Relaxed point defects in Ti6C5 (C2/m)

Each is one defect in a periodic cell, named by the atoms that it adds and removes. Nearby atoms may have rearranged, and its site needn't be the most stable one. Unless it was free, the lattice is the bulk crystal's, which may come from another functional.

W in place of one Ti atom (C40Ti47W), relaxed in r2SCAN:
88
Lattice="3.572 0 -10.0083 -10.6329 0 -0.0057 3.5305 9.1807 5.007" pbc="T T T"
Ti -3.416 0 -8.836
Ti 1.894 0 -8.828
Ti -6.218 1.608 -8.785
Ti -0.913 1.611 -8.782
C -2.639 1.532 -7.509
C 2.678 1.527 -7.499
C -5.297 3.061 -7.51
C 0.018 3.061 -7.509
W -7.201 0 -6.174
Ti -1.847 0 -6.192
Ti -4.356 1.61 -6.244
Ti 0.943 1.622 -6.234
Ti -1.702 2.98 -6.234
Ti 3.615 2.984 -6.233
Ti -4.507 4.592 -6.187
Ti 0.808 4.595 -6.188
Ti -1.703 6.202 -6.236
Ti 3.616 6.207 -6.232
C -3.53 0 -5.008
C 1.788 0 -5.01
C -6.198 1.52 -5.015
C -0.874 1.531 -5.005
C -3.532 3.059 -5.01
C 1.785 3.063 -5.003
C -0.872 4.592 -5.004
C 4.445 4.593 -5.002
C -3.529 6.123 -5.004
C 1.788 6.122 -5.005
C -0.873 7.652 -5.004
C 4.447 7.655 -5.003
Ti -5.21 0 -3.829
Ti 0.105 0 -3.824
Ti -8.02 1.622 -3.772
Ti -2.697 1.61 -3.78
Ti -5.364 2.966 -3.787
Ti -0.044 2.983 -3.774
Ti -2.556 4.591 -3.823
Ti 2.767 4.597 -3.821
Ti -5.352 6.212 -3.772
Ti -0.04 6.201 -3.777
Ti -2.687 7.573 -3.778
Ti 2.617 7.57 -3.775
C -4.422 1.531 -2.506
C 0.893 1.535 -2.5
C -7.081 3.06 -2.506
C -1.764 3.058 -2.503
C -1.767 6.119 -2.503
C 3.549 6.12 -2.502
C 0.892 7.649 -2.502
C -4.425 7.653 -2.498
Ti -8.946 0 -1.188
Ti -3.633 0 -1.187
Ti -6.147 1.611 -1.233
Ti -0.827 1.61 -1.23
Ti -3.487 2.973 -1.231
Ti 1.827 2.979 -1.229
Ti -6.294 4.585 -1.187
Ti -0.976 4.589 -1.18
Ti -3.487 6.197 -1.231
Ti 1.828 6.201 -1.227
Ti -0.825 7.571 -1.237
Ti 4.473 7.558 -1.227
C -10.631 0 -0.005
C -5.315 0 -0.004
C -7.975 1.528 -0.003
C -2.656 1.526 -0.001
C -5.315 3.059 -0.004
C 0.002 3.058 0.003
C -7.974 4.589 -0.003
C -2.657 4.588 -0.001
C -5.318 6.118 -0.002
C -0.002 6.122 -0.003
C 2.656 7.649 0.002
C -2.667 7.661 -0.008
Ti -7.142 2.98 1.224
Ti -1.821 2.968 1.235
Ti -4.336 4.584 1.181
Ti 0.974 4.59 1.184
Ti -7.147 6.198 1.227
Ti -1.834 6.214 1.22
Ti -4.49 7.559 1.235
Ti 0.833 7.571 1.227
C -3.551 6.121 2.501
C 1.767 6.123 2.504
C -6.21 7.646 2.501
C -0.891 7.65 2.501
Ti -2.616 7.57 3.774
Ti 2.703 7.571 3.776

W in place of one C atom (C39Ti48W), relaxed in r2SCAN:
88
Lattice="3.572 0 -10.0083 -10.6329 0 -0.0057 3.5305 9.1807 5.007" pbc="T T T"
C -1.754 0.002 -10.006
Ti -3.464 0.002 -8.83
Ti 1.82 0.002 -8.781
Ti -0.928 1.609 -8.759
Ti -6.258 1.713 -8.671
C -2.66 1.526 -7.496
C 2.657 1.534 -7.502
C -5.309 3.075 -7.489
C -0.008 3.058 -7.486
Ti -7.184 0.002 -6.203
Ti -1.867 0.002 -6.169
Ti -4.378 1.612 -6.213
Ti 0.925 1.606 -6.222
Ti -1.721 2.975 -6.222
Ti 3.589 3.009 -6.211
Ti -4.519 4.574 -6.169
Ti 0.782 4.59 -6.175
Ti -1.73 6.235 -6.208
Ti 3.583 6.171 -6.214
C -3.548 0.002 -4.99
C 1.774 0.002 -4.996
C -6.204 1.538 -5.005
C -0.888 1.528 -4.985
C -3.546 3.055 -4.995
C 1.755 3.079 -5.002
C -0.894 4.591 -4.993
C 4.424 4.587 -4.983
C -3.573 6.08 -4.971
C 1.775 6.102 -4.969
C 4.44 7.65 -4.987
C -0.943 7.717 -5.024
Ti -8.007 1.668 -3.854
Ti -5.244 0.002 -3.8
Ti 0.106 0.002 -3.771
Ti -2.722 1.614 -3.771
Ti -5.368 2.994 -3.772
Ti -0.059 2.988 -3.768
Ti -2.57 4.579 -3.819
Ti 2.739 4.593 -3.795
Ti -5.386 6.192 -3.758
Ti -0.053 6.204 -3.757
Ti 2.603 7.575 -3.752
Ti -2.727 7.471 -3.664
C -4.421 1.543 -2.495
C -7.091 3.067 -2.494
C -1.783 3.082 -2.499
C -1.778 6.109 -2.482
C 3.522 6.126 -2.479
C -4.445 7.65 -2.5
C 0.87 7.658 -2.489
C 0.893 1.468 -2.419
Ti -7.955 0.002 -1.847
Ti -3.624 0.002 -1.164
Ti -6.07 1.677 -1.214
Ti -0.951 1.721 -1.241
Ti 1.8 2.949 -1.201
Ti -3.519 3.013 -1.213
Ti -6.321 4.594 -1.173
Ti -0.989 4.61 -1.162
Ti -3.513 6.175 -1.21
Ti 1.81 6.209 -1.215
Ti -0.848 7.572 -1.206
Ti 4.456 7.578 -1.215
W -9.678 0.002 -0.682
C -8.045 1.467 -0.022
C -2.662 1.534 0.014
C -5.327 3.082 0.032
C -0.043 3.104 0.036
C -2.678 4.597 0.018
C 2.636 4.592 0.014
C -5.347 6.105 -0.001
C -0.015 6.128 0.012
C -2.674 7.646 0.002
C 2.642 7.656 0.022
Ti -7.156 2.98 1.244
Ti -1.855 2.992 1.249
Ti -4.363 4.591 1.207
Ti 0.96 4.605 1.188
Ti -7.162 6.196 1.233
Ti -1.837 6.189 1.235
Ti -4.477 7.516 1.153
Ti 0.808 7.57 1.236
C -3.56 6.117 2.513
C 1.747 6.102 2.508
C -0.89 7.64 2.512
C -6.209 7.716 2.582
Ti -2.54 7.507 3.793
Ti 2.58 7.463 3.766
